Relaxed structures from a DFT study of these cases:
- an O vacancy near the interface of amorphous HfO2 on amorphous InGaZn4O7
- an O vacancy with 2 La in place of 2 Hf beside it near the interface of amorphous HfO2 on amorphous InGaZn4O7

They can include metastable forms and reference structures, such as a clean host or a free molecule. Learned potentials proposed many of the starting structures, and made any amorphous part.

A periodic cell (Ga11Hf38In11La2O156Zn44), relaxed in r2SCAN:
262
Lattice="11 0 0 0 11 0 0 0 26.5684" pbc="T T T"
O 4.364 8.641 0.207
O 10.952 7.142 0.582
O 2.957 6.484 0.653
In 1.462 2.507 0.87
O 6.776 8.955 0.91
O 9.704 9.505 0.86
Zn 0.163 10.775 1.048
Zn 7.348 7.093 1.122
O 6.178 5.545 1.319
Zn 5.919 1.786 1.435
O 1.274 4.475 1.475
Zn 2.841 8.352 1.513
O 1.842 9.951 1.534
O 5.169 10.978 1.539
In 7.982 10.496 1.61
O 10.853 1.561 2.016
Zn 4.427 6.004 1.965
Zn 3.321 0.041 2.164
Zn 10.167 7.939 2.199
O 7.796 1.428 2.331
O 2.634 1.843 2.47
O 5.388 3.242 2.548
Zn 5.539 9.102 2.519
O 8.899 4.111 2.659
Zn 6.923 4.35 2.691
Ga 9.298 2.349 2.78
O 8.427 7.252 2.775
O 4.24 7.771 2.895
Zn 1.477 5.162 3.222
O 3.458 5.384 3.585
O 0.116 6.489 3.648
O 7.045 9.934 3.576
Zn 0.986 1.819 3.707
In 3.746 3.195 3.737
O 10.264 9.158 3.903
O 3.998 10.557 4
In 9.044 5.701 4.101
Zn 5.79 0.21 4.385
O 1.723 3.5 4.417
O 9.961 1.855 4.508
O 2.191 8.339 4.529
Zn 8.219 8.712 4.498
O 7.095 4.865 4.61
Ga 3.599 6.995 4.621
Zn 10.158 10.921 4.728
Ga 0.414 7.938 4.758
O 5.053 2.038 5.009
O 1.272 0.271 5.052
Ga 2.739 10.006 5.145
Zn 6.399 3.332 5.465
O 8.282 7.186 5.655
O 5.043 7.341 5.715
O 10.044 4.937 5.834
Zn 1.04 4.678 5.875
Zn 9.564 3.045 6.101
Zn 6.533 6.123 6.081
O 8.891 10.336 6.082
O 2.386 6.079 6.161
O 5.999 10.807 6.381
Ga 1.203 1.332 6.599
O 0.116 7.924 6.566
O 7.774 2.382 6.709
Zn 4.701 1.3 6.757
O 5.348 4.449 6.848
Zn 5.314 8.932 6.8
Ga 7.689 0.461 6.909
O 0.48 2.976 6.868
O 3.264 9.455 6.862
O 2.872 1.101 7.338
In 9.472 6.563 7.293
Zn 3.734 5.327 7.39
Zn 10.218 9.542 7.383
Zn 2.005 7.682 7.524
O 0.096 0.29 7.647
O 7.624 5.518 7.921
In 6.565 3.654 8.417
O 6.282 8.338 8.392
Ga 2.676 10.455 8.441
O 5.231 1.992 8.517
Zn 0.675 3.862 8.647
O 10.731 5.55 8.639
O 7.714 0.242 8.721
O 3.503 6.898 8.677
O 2.617 4.143 8.839
O 9.424 8.364 8.754
O 1.451 9.111 8.845
Zn 3.338 2.367 9.185
Ga 0.231 0.928 9.379
Zn 5.783 0.462 9.561
In 6.76 6.498 9.551
Zn 4.601 8.319 9.632
O 4.191 10.249 9.58
O 10.592 2.601 9.658
O 2.044 0.816 9.758
In 7.789 9.354 9.833
O 5.362 4.935 10.002
In 3.292 5.58 10.331
Zn 8.257 1.366 10.406
O 7.347 3.132 10.386
Ga 10.306 5.891 10.358
In 10.995 8.959 10.369
O 10.111 10.917 10.368
O 8.49 6.116 10.788
O 6.369 8.056 10.9
O 0.622 7.053 10.98
O 6.939 0.007 11.077
O 4.012 2.174 11.079
Zn 5.55 3.403 11.366
O 3.888 7.34 11.446
In 3.317 0.079 11.486
O 9.084 8.907 11.52
Zn 10.675 2.609 11.598
Zn 8.433 4.294 11.579
O 10.485 4.548 11.681
O 1.567 9.88 11.925
O 2.357 4.808 12.048
Zn 2.328 8.162 12.152
O 9.023 1.633 12.292
Zn 2.585 2.788 12.287
Zn 9.519 10.699 12.286
Zn 8.421 7.373 12.479
Ga 5.317 8.038 12.505
O 4.764 9.818 12.47
O 0.973 1.751 12.665
Zn 0.658 5.906 12.687
Zn 6.407 10.828 12.929
O 5.095 4.034 13.178
O 6.666 7.023 13.392
O 3.526 0.797 13.51
O 8.156 4.153 13.472
O 9.951 6.705 13.579
Zn 3.406 4.956 13.742
O 1.713 7.27 13.702
Zn 1.186 10.904 13.713
O 6.433 1.655 13.756
Ga 8.15 2.329 13.849
Zn 6.462 5.101 13.917
O 10.214 9.967 13.928
O 2.836 3.12 14.248
Zn 0.028 8.2 14.317
O 7.049 9.603 14.309
O 4.462 8.159 14.427
Zn 4.031 10.187 14.525
Hf 4.623 2.158 14.631
La 0.632 2.832 14.842
O 2.163 9.63 15.049
O 9.342 1.641 15.095
O 2.752 5.579 15.424
Hf 8.743 9.981 15.401
O 1.008 0.844 15.505
La 9.094 5.765 15.539
Hf 6.222 7.837 15.534
Hf 2.666 7.618 15.609
O 6.705 5.834 15.755
O 8.37 8.038 15.886
O 4.784 0.625 15.999
O 4.799 3.636 16.064
O 7.992 3.643 16.092
O 0.612 7.45 16.112
O 7.678 0.267 16.552
O 10.39 9.72 16.605
O 4.554 6.985 16.69
O 1.58 3.429 16.888
Hf 1.329 10.457 16.931
Hf 8.726 2.001 17.071
Hf 3.175 4.593 17.143
O 5.902 9.081 17.089
Hf 6.434 4.316 17.278
O 2.654 8.846 17.384
Hf 5.888 0.028 17.651
O 9.878 6.118 17.689
Hf 10.566 7.967 17.806
O 10.032 3.458 17.986
O 1.943 0.918 18.102
O 10.146 0.975 18.207
O 7.129 2.564 18.205
O 2.788 6.203 18.339
Hf 4.211 7.989 18.378
O 4.751 4.269 18.491
O 7.421 5.475 18.537
Hf 0.79 2.417 18.559
O 0.394 9.633 18.837
O 8.864 8.653 18.87
O 4.622 9.966 18.951
O 7.432 0.096 19.082
Hf 9.225 4.969 19.218
O 5.082 1.512 19.279
O 2.231 3.812 19.314
O 0.544 7.21 19.51
Hf 9.42 10.59 19.559
O 5.687 7.499 19.816
Hf 4.151 3.266 20.123
Hf 1.83 5.708 20.122
Hf 7.119 1.864 20.272
Hf 7.657 7.894 20.315
O 8.491 3.501 20.414
O 2.959 7.691 20.472
Hf 4.337 0.029 20.587
O 0.501 2.076 20.58
O 10.833 4.82 20.637
Hf 1.157 8.887 20.564
O 2.395 10.473 20.584
O 8.836 6.417 20.815
O 8.913 1.063 20.851
O 5.888 3.39 21.117
O 3.312 1.744 21.235
O 3.576 5.068 21.189
O 10.865 10.415 21.155
O 8.389 9.526 21.305
O 6.13 0.543 21.517
Hf 9.843 2.673 21.679
Hf 4.711 7.427 21.683
Hf 1.542 0.833 21.846
O 4.685 9.486 21.925
O 10.863 8.006 22.147
O 6.694 8.042 22.212
O 1.391 6.018 22.271
Hf 10.173 5.929 22.356
O 5.732 5.894 22.669
O 7.886 2.539 22.755
Hf 6.508 10.086 22.844
Hf 6.535 4.078 22.949
Hf 9.836 9.906 22.9
O 10.803 1.199 23.011
O 1.765 3.344 23.023
O 1.667 9.673 22.952
O 10.297 3.997 23.174
Hf 3.001 4.771 23.16
O 3.525 7.268 23.334
O 8.274 5.547 23.357
Hf 1.464 7.698 23.548
O 4.626 3.511 23.644
O 8.244 10.942 23.599
O 2.345 1.021 23.773
O 8.736 8.361 23.88
Hf 7.079 7.075 24.118
O 5.699 0.571 24.265
Hf 0.545 2.53 24.518
O 10.902 6.724 24.527
O 5.93 8.854 24.559
Hf 7.751 1.562 24.733
O 10.812 9.636 24.731
Hf 4.045 1.912 24.867
Zn 9.145 4.228 24.883
O 2.416 5.747 24.859
O 7.198 3.656 24.968
Hf 1.833 10.455 24.975
O 9.536 2.148 25.148
O 5.563 6.125 25.273
O 2.17 8.458 25.303
Hf 3.911 7.226 25.484
O 2.406 2.926 25.629
O 10.982 4.143 25.735
Hf 9.805 8.101 25.68
O 3.631 0.054 25.782
O 8.187 6.92 25.916
O 0.808 0.888 26.04
Hf 5.525 10.197 26.121
O 5.168 2.587 26.348
Zn 5.915 4.418 26.276
O 7.272 0.393 26.351
Hf 1.085 5.671 26.436

A periodic cell (Ga11Hf38In11La2O156Zn44, charge +2), relaxed in r2SCAN:
262
Lattice="11 0 0 0 11 0 0 0 26.5684" pbc="T T T"
O 4.363 8.67 0.216
O 2.969 6.521 0.645
O 10.971 7.175 0.613
O 9.736 9.539 0.84
In 1.484 2.541 0.854
O 6.8 8.951 0.859
Zn 0.199 10.804 1.041
Zn 7.37 7.09 1.126
O 6.207 5.535 1.284
Zn 5.939 1.823 1.377
O 5.193 0.011 1.52
O 1.34 4.504 1.5
Zn 2.845 8.375 1.498
In 7.99 10.522 1.532
O 1.858 9.975 1.558
Zn 4.436 5.967 1.921
O 10.873 1.592 1.989
Zn 3.344 0.064 2.175
O 7.812 1.46 2.229
Zn 10.185 7.955 2.223
O 5.318 3.277 2.448
O 2.631 1.858 2.475
Zn 5.589 9.121 2.459
O 8.877 4.113 2.678
Zn 6.894 4.335 2.688
Ga 9.308 2.356 2.753
O 8.437 7.262 2.793
O 4.307 7.78 2.841
Zn 1.486 5.154 3.274
O 7.078 9.952 3.537
O 3.474 5.421 3.622
Zn 0.996 1.829 3.708
In 3.749 3.205 3.739
O 0.111 6.45 3.695
O 10.311 9.124 3.916
O 4 10.534 4.009
In 9.027 5.689 4.123
Zn 5.795 0.199 4.348
O 9.967 1.837 4.482
O 1.737 3.501 4.469
Ga 3.72 7.079 4.516
Zn 8.224 8.689 4.472
O 7.05 4.866 4.61
O 2.231 8.29 4.573
Zn 10.182 10.901 4.689
Ga 0.441 7.893 4.791
O 5.07 2.046 4.991
O 1.288 0.261 5.062
Ga 2.746 9.987 5.169
Zn 6.396 3.341 5.51
O 8.258 7.17 5.685
O 5.033 7.332 5.762
O 10.005 4.899 5.871
Zn 1.007 4.633 5.957
O 8.884 10.333 6.029
Zn 9.556 3.002 6.091
Zn 6.532 6.11 6.117
O 2.27 6.012 6.43
O 5.988 10.791 6.351
Ga 1.208 1.295 6.621
O 0.084 7.896 6.586
Zn 4.694 1.284 6.733
O 7.766 2.365 6.718
Zn 5.347 8.943 6.788
Ga 7.678 0.445 6.865
O 0.445 2.914 6.933
O 5.361 4.465 6.927
O 3.275 9.452 6.899
In 9.456 6.519 7.326
Zn 10.142 9.496 7.329
O 2.882 1.104 7.372
Zn 3.735 5.315 7.445
Zn 1.927 7.585 7.636
O 0.141 0.173 7.652
O 7.62 5.498 8.037
O 6.338 8.305 8.404
O 5.249 1.977 8.5
In 6.595 3.621 8.473
Ga 2.657 10.407 8.457
O 7.725 0.175 8.662
Zn 0.623 3.797 8.72
O 10.705 5.508 8.705
O 9.425 8.34 8.754
O 3.575 6.872 8.88
O 2.575 4.085 9.011
O 1.488 9.019 8.951
Zn 3.354 2.314 9.169
Ga 0.177 0.823 9.371
Zn 4.644 8.381 9.521
Zn 5.771 0.483 9.596
O 4.164 10.262 9.643
O 1.991 0.771 9.742
O 10.466 2.477 9.668
In 6.736 6.457 9.678
In 7.762 9.311 9.804
Zn 8.426 1.271 10.237
O 5.42 4.826 10.156
O 7.426 2.978 10.443
In 3.358 5.489 10.441
Ga 10.287 5.837 10.425
In 10.927 8.91 10.396
O 10.039 10.9 10.456
O 8.465 6.055 10.899
O 6.101 8.066 10.94
O 7.007 0.022 11.028
O 4.108 2.045 11.077
O 0.598 7.003 11.087
In 3.114 0.123 11.505
Zn 5.661 3.238 11.479
O 9.028 8.754 11.467
Zn 10.782 2.434 11.596
Zn 8.491 4.176 11.586
O 10.504 4.404 11.665
O 1.558 9.757 11.966
O 3.856 6.907 12.071
O 2.304 4.721 12.2
Zn 2.257 8.012 12.178
Zn 2.822 2.883 12.287
O 1.308 1.662 12.469
Zn 9.129 10.476 12.494
Zn 8.455 7.303 12.609
Ga 5.249 8.07 12.647
O 4.612 9.924 12.651
O 9.416 1.511 12.792
Zn 0.626 5.782 12.753
Zn 6.325 10.941 12.83
O 4.979 3.957 13.268
O 8.1 4.144 13.468
O 6.638 7.014 13.499
Zn 3.563 5.423 13.57
O 3.698 1.048 13.665
O 6.584 1.713 13.677
O 9.955 6.444 13.659
O 7.588 9.825 13.731
Zn 0.952 10.501 13.741
Zn 6.442 5.06 13.808
O 1.673 7.234 13.819
Ga 8.281 2.352 13.98
O 10.199 9.628 13.956
O 3.083 2.21 14.367
Zn 10.942 7.941 14.475
La 0.631 2.588 14.621
O 4.54 8.122 14.572
Zn 4.006 10.15 14.639
Hf 5.098 2.22 14.981
O 2.168 9.61 15.128
O 0.628 0.633 15.368
O 2.932 5.613 15.379
Hf 8.639 9.621 15.434
O 9.271 2.822 15.528
La 9.237 5.457 15.622
Hf 6.232 7.477 15.643
Hf 2.588 7.604 15.72
O 8.35 7.611 15.688
O 6.744 5.406 15.777
O 4.852 0.427 15.904
O 8.085 0.341 16.242
O 4.546 3.737 16.169
O 0.613 7.197 16.236
O 6.632 2.373 16.527
O 6.613 9.274 16.48
O 10.367 9.442 16.573
O 1.388 3.471 16.681
O 4.696 7.122 16.934
Hf 1.181 10.449 16.964
Hf 2.991 4.593 17.141
Hf 6.192 0.024 17.34
Hf 8.68 1.971 17.36
Hf 6.218 4.248 17.448
O 2.536 8.865 17.477
O 9.791 6.02 17.845
O 2.032 0.963 17.881
Hf 10.534 7.841 17.905
O 10.332 0.875 18.032
O 10 3.4 18.217
O 2.626 6.264 18.257
Hf 0.818 2.41 18.435
O 4.602 4.431 18.545
O 7.262 5.699 18.454
Hf 3.994 7.955 18.581
O 4.93 9.924 18.633
O 7.576 3.207 18.69
O 7.685 0.564 18.76
O 8.784 8.759 18.76
O 0.32 9.61 18.88
O 5.207 1.666 19.216
O 2.198 3.83 19.156
Hf 8.874 4.854 19.266
O 0.506 7.221 19.632
Hf 9.508 10.625 19.556
O 5.63 7.561 19.836
Hf 4.119 3.272 20.137
Hf 1.753 5.667 20.129
Hf 7.635 7.954 20.242
Hf 4.433 0.02 20.296
O 2.473 10.419 20.377
O 0.739 2.034 20.465
Hf 7.146 2.018 20.49
O 2.962 7.656 20.453
O 10.824 4.722 20.616
Hf 1.159 8.897 20.627
O 9.086 1.377 20.67
O 8.851 6.499 20.678
O 5.847 3.575 21.017
O 8.407 3.873 21.116
O 6.235 0.365 21.226
O 3.425 1.644 21.172
O 3.471 5.022 21.157
O 8.465 9.614 21.157
O 10.897 10.475 21.164
Hf 10.209 2.813 21.569
Hf 4.74 7.509 21.73
Hf 1.672 0.738 21.8
O 4.648 9.562 21.814
O 1.333 6.082 22.225
O 10.784 8.049 22.187
O 6.734 8.139 22.173
Hf 10.135 5.955 22.263
O 7.324 2.273 22.716
Hf 6.84 4.241 22.735
O 5.72 5.961 22.679
O 1.736 9.669 22.817
Hf 6.428 10.155 22.831
O 10.917 1.324 22.9
Hf 9.792 9.928 22.908
O 1.764 3.42 23.015
O 10.276 4.053 23.2
Hf 3.066 4.822 23.169
O 8.302 5.763 23.219
O 3.471 7.258 23.292
O 8.208 10.99 23.514
O 4.627 3.572 23.594
Hf 1.407 7.712 23.57
O 2.417 1.036 23.713
O 8.687 8.483 23.952
Hf 7.077 7.142 24.142
O 5.625 0.511 24.186
Hf 0.583 2.549 24.491
O 5.8 8.83 24.5
O 10.895 6.748 24.584
Hf 7.643 1.638 24.677
O 10.886 9.623 24.651
Hf 4.105 1.988 24.782
O 7.361 3.854 24.794
O 2.401 5.795 24.862
Hf 1.893 10.509 24.947
O 9.501 2.142 25.002
Zn 9.258 4.221 24.975
O 5.571 6.183 25.283
O 2.215 8.524 25.261
Hf 3.921 7.275 25.457
O 2.498 2.925 25.631
Hf 9.812 8.139 25.7
O 3.636 0.121 25.795
O 0.05 4.101 25.792
O 8.216 6.919 25.906
O 0.825 0.912 25.988
O 5.495 2.551 26.138
Hf 5.501 10.212 26.097
O 7.274 0.329 26.235
Zn 6.035 4.475 26.165
Hf 1.11 5.707 26.468

A periodic cell (Ga11Hf38In11La2O156Zn44, charge +2), relaxed in r2SCAN:
262
Lattice="11 0 0 0 11 0 0 0 26.5684" pbc="T T T"
O 4.383 8.641 0.219
O 10.966 7.142 0.593
O 2.973 6.485 0.66
In 1.474 2.507 0.88
O 6.771 8.942 0.946
O 9.714 9.503 0.874
Zn 7.359 7.087 1.141
Zn 0.176 10.774 1.052
O 6.193 5.534 1.333
Zn 5.952 1.781 1.44
O 1.288 4.474 1.483
Zn 2.855 8.349 1.522
O 1.862 9.952 1.542
O 5.192 10.976 1.549
In 7.997 10.487 1.633
O 10.866 1.558 2.024
Zn 4.434 6.002 1.975
Zn 3.339 0.042 2.168
Zn 10.178 7.934 2.212
O 7.807 1.428 2.337
O 2.656 1.841 2.476
O 5.411 3.237 2.554
Zn 5.539 9.105 2.559
O 8.906 4.11 2.671
Zn 6.941 4.347 2.71
Ga 9.312 2.346 2.79
O 8.433 7.247 2.787
O 4.249 7.763 2.907
Zn 1.487 5.158 3.23
O 3.475 5.375 3.594
O 7.059 9.932 3.592
Zn 1 1.815 3.713
In 3.755 3.194 3.747
O 0.126 6.488 3.658
O 10.269 9.151 3.92
O 4.025 10.538 3.998
In 9.065 5.7 4.114
Zn 5.807 0.212 4.401
O 1.732 3.497 4.424
O 9.974 1.851 4.517
O 2.205 8.335 4.541
Zn 8.232 8.719 4.529
O 7.106 4.857 4.617
Ga 3.608 6.986 4.64
Zn 10.174 10.92 4.734
Ga 0.429 7.935 4.769
O 5.066 2.041 5.012
O 1.293 0.27 5.057
Ga 2.757 10.002 5.149
Zn 6.42 3.322 5.486
O 8.28 7.174 5.667
O 5.061 7.343 5.723
O 10.057 4.936 5.849
Zn 1.055 4.673 5.885
Zn 9.583 3.04 6.112
Zn 6.542 6.116 6.094
O 8.894 10.333 6.085
O 2.403 6.077 6.17
O 6.008 10.81 6.396
Ga 1.22 1.331 6.603
O 0.125 7.92 6.579
O 7.789 2.384 6.722
Zn 4.712 1.301 6.764
Zn 5.326 8.931 6.809
Ga 7.7 0.464 6.92
O 0.495 2.974 6.883
O 5.375 4.468 6.856
O 3.278 9.459 6.873
In 9.486 6.555 7.307
O 2.887 1.107 7.351
Zn 3.746 5.325 7.402
Zn 10.22 9.54 7.375
Zn 2.015 7.68 7.534
O 0.117 0.278 7.65
O 7.639 5.525 7.946
In 6.59 3.66 8.43
O 6.297 8.341 8.407
Ga 2.684 10.456 8.446
O 5.242 2.009 8.52
O 7.722 0.25 8.734
Zn 0.685 3.864 8.659
O 10.752 5.561 8.66
O 3.521 6.902 8.685
O 9.429 8.37 8.759
O 2.631 4.15 8.859
O 1.478 9.101 8.873
Zn 3.348 2.37 9.178
Ga 0.233 0.93 9.377
Zn 5.788 0.477 9.563
In 6.771 6.507 9.576
Zn 4.603 8.327 9.633
O 4.197 10.259 9.603
O 10.595 2.601 9.667
O 2.046 0.823 9.761
In 7.787 9.36 9.835
O 5.379 4.943 10.028
In 3.315 5.592 10.34
In 10.973 8.952 10.345
Zn 8.275 1.365 10.417
O 7.362 3.129 10.4
Ga 10.319 5.893 10.377
O 10.121 10.918 10.378
O 8.501 6.123 10.811
O 6.345 8.085 10.917
O 0.623 7.069 11.014
O 6.938 0.014 11.082
O 4.024 2.163 11.09
Zn 5.568 3.398 11.374
In 3.302 0.096 11.474
O 3.878 7.37 11.464
O 9.076 8.909 11.527
Zn 10.679 2.598 11.605
Zn 8.447 4.293 11.584
O 10.508 4.543 11.693
O 1.584 9.895 11.958
O 2.383 4.817 12.064
Zn 2.276 8.138 12.136
Zn 2.579 2.822 12.235
O 9.04 1.622 12.312
Zn 9.538 10.689 12.295
Zn 8.434 7.377 12.504
Ga 5.312 8.041 12.523
O 4.784 9.873 12.523
O 1.004 1.751 12.662
Zn 0.658 5.89 12.712
Zn 6.488 10.825 12.939
O 5.131 4.019 13.194
O 6.664 7.021 13.4
O 8.19 4.154 13.478
O 3.506 0.775 13.557
O 9.953 6.694 13.607
Zn 3.45 4.921 13.747
O 1.72 7.252 13.716
Zn 1.189 10.866 13.721
O 6.471 1.64 13.777
Ga 8.182 2.337 13.878
Zn 6.499 5.098 13.916
O 10.232 9.947 13.936
O 2.89 3.051 14.21
Zn 0.035 8.178 14.339
O 7.078 9.582 14.311
O 4.477 8.172 14.429
Zn 4.056 10.147 14.492
Hf 4.687 2.142 14.666
La 0.641 2.793 14.85
O 2.199 9.606 15.044
O 9.389 1.647 15.111
O 2.772 5.528 15.411
Hf 8.767 9.956 15.418
O 1.035 0.797 15.487
Hf 6.251 7.818 15.544
La 9.114 5.734 15.571
Hf 2.671 7.58 15.622
O 6.723 5.819 15.762
O 8.386 8.018 15.903
O 4.814 0.576 15.982
O 4.804 3.603 16.077
O 7.973 3.602 16.073
O 0.638 7.428 16.126
O 7.699 0.252 16.549
O 10.423 9.698 16.607
O 4.56 6.969 16.677
O 1.587 3.404 16.873
Hf 1.359 10.435 16.951
Hf 8.738 1.984 17.081
O 5.925 9.052 17.105
Hf 3.179 4.569 17.169
Hf 6.449 4.306 17.288
O 2.681 8.835 17.381
Hf 5.909 0.001 17.66
O 9.914 6.104 17.709
Hf 10.588 7.955 17.827
O 10.04 3.45 17.978
O 1.957 0.918 18.094
O 10.164 0.964 18.214
O 7.15 2.564 18.218
O 2.789 6.199 18.323
Hf 4.237 7.975 18.38
O 4.766 4.262 18.495
O 7.451 5.467 18.527
Hf 0.795 2.409 18.565
O 0.422 9.628 18.843
O 8.892 8.642 18.886
O 4.638 9.951 18.956
O 7.453 0.087 19.078
Hf 9.245 4.955 19.232
O 5.101 1.499 19.278
O 2.253 3.808 19.291
O 0.566 7.211 19.526
Hf 9.441 10.579 19.57
O 5.71 7.486 19.82
Hf 4.167 3.255 20.13
Hf 1.847 5.704 20.124
Hf 7.136 1.855 20.27
Hf 7.677 7.881 20.327
O 8.513 3.488 20.427
O 2.986 7.681 20.465
Hf 4.357 0.022 20.592
O 0.517 2.071 20.586
O 10.863 4.824 20.634
Hf 1.182 8.883 20.576
O 2.414 10.472 20.587
O 8.845 6.396 20.837
O 8.924 1.05 20.862
O 5.907 3.379 21.12
O 3.33 1.74 21.238
O 3.59 5.053 21.191
O 10.882 10.407 21.161
O 8.399 9.521 21.316
O 6.15 0.537 21.522
Hf 9.857 2.651 21.694
Hf 4.73 7.423 21.687
Hf 1.562 0.828 21.853
O 4.707 9.478 21.93
O 6.713 8.031 22.221
O 10.883 7.999 22.156
O 1.411 6.014 22.277
Hf 10.201 5.922 22.362
O 5.758 5.886 22.676
O 7.909 2.533 22.778
Hf 6.536 10.074 22.839
Hf 6.543 4.066 22.949
Hf 9.86 9.891 22.908
O 10.826 1.19 23.027
O 1.785 3.338 23.035
O 1.68 9.67 22.956
O 10.325 3.99 23.174
Hf 3.019 4.773 23.166
O 3.544 7.254 23.338
O 8.296 5.521 23.4
Hf 1.482 7.691 23.559
O 8.267 10.928 23.614
O 4.643 3.508 23.652
O 2.38 1.016 23.776
O 8.762 8.341 23.881
Hf 7.097 7.072 24.129
O 5.723 0.576 24.277
Hf 0.571 2.53 24.527
O 10.924 6.719 24.541
O 5.953 8.854 24.567
Hf 7.759 1.537 24.742
O 10.834 9.629 24.743
Hf 4.058 1.909 24.868
Zn 9.158 4.203 24.871
O 2.433 5.745 24.868
O 7.202 3.632 24.982
Hf 1.85 10.454 24.977
O 9.545 2.164 25.155
O 5.584 6.121 25.288
O 2.2 8.462 25.307
Hf 3.926 7.218 25.491
O 2.432 2.919 25.641
O 0.001 4.138 25.737
Hf 9.825 8.098 25.691
O 3.651 0.057 25.795
O 8.185 6.945 25.939
O 0.822 0.888 26.041
Hf 5.536 10.196 26.119
Zn 5.933 4.421 26.282
O 7.29 0.372 26.366
O 5.201 2.591 26.364
Hf 1.097 5.669 26.443
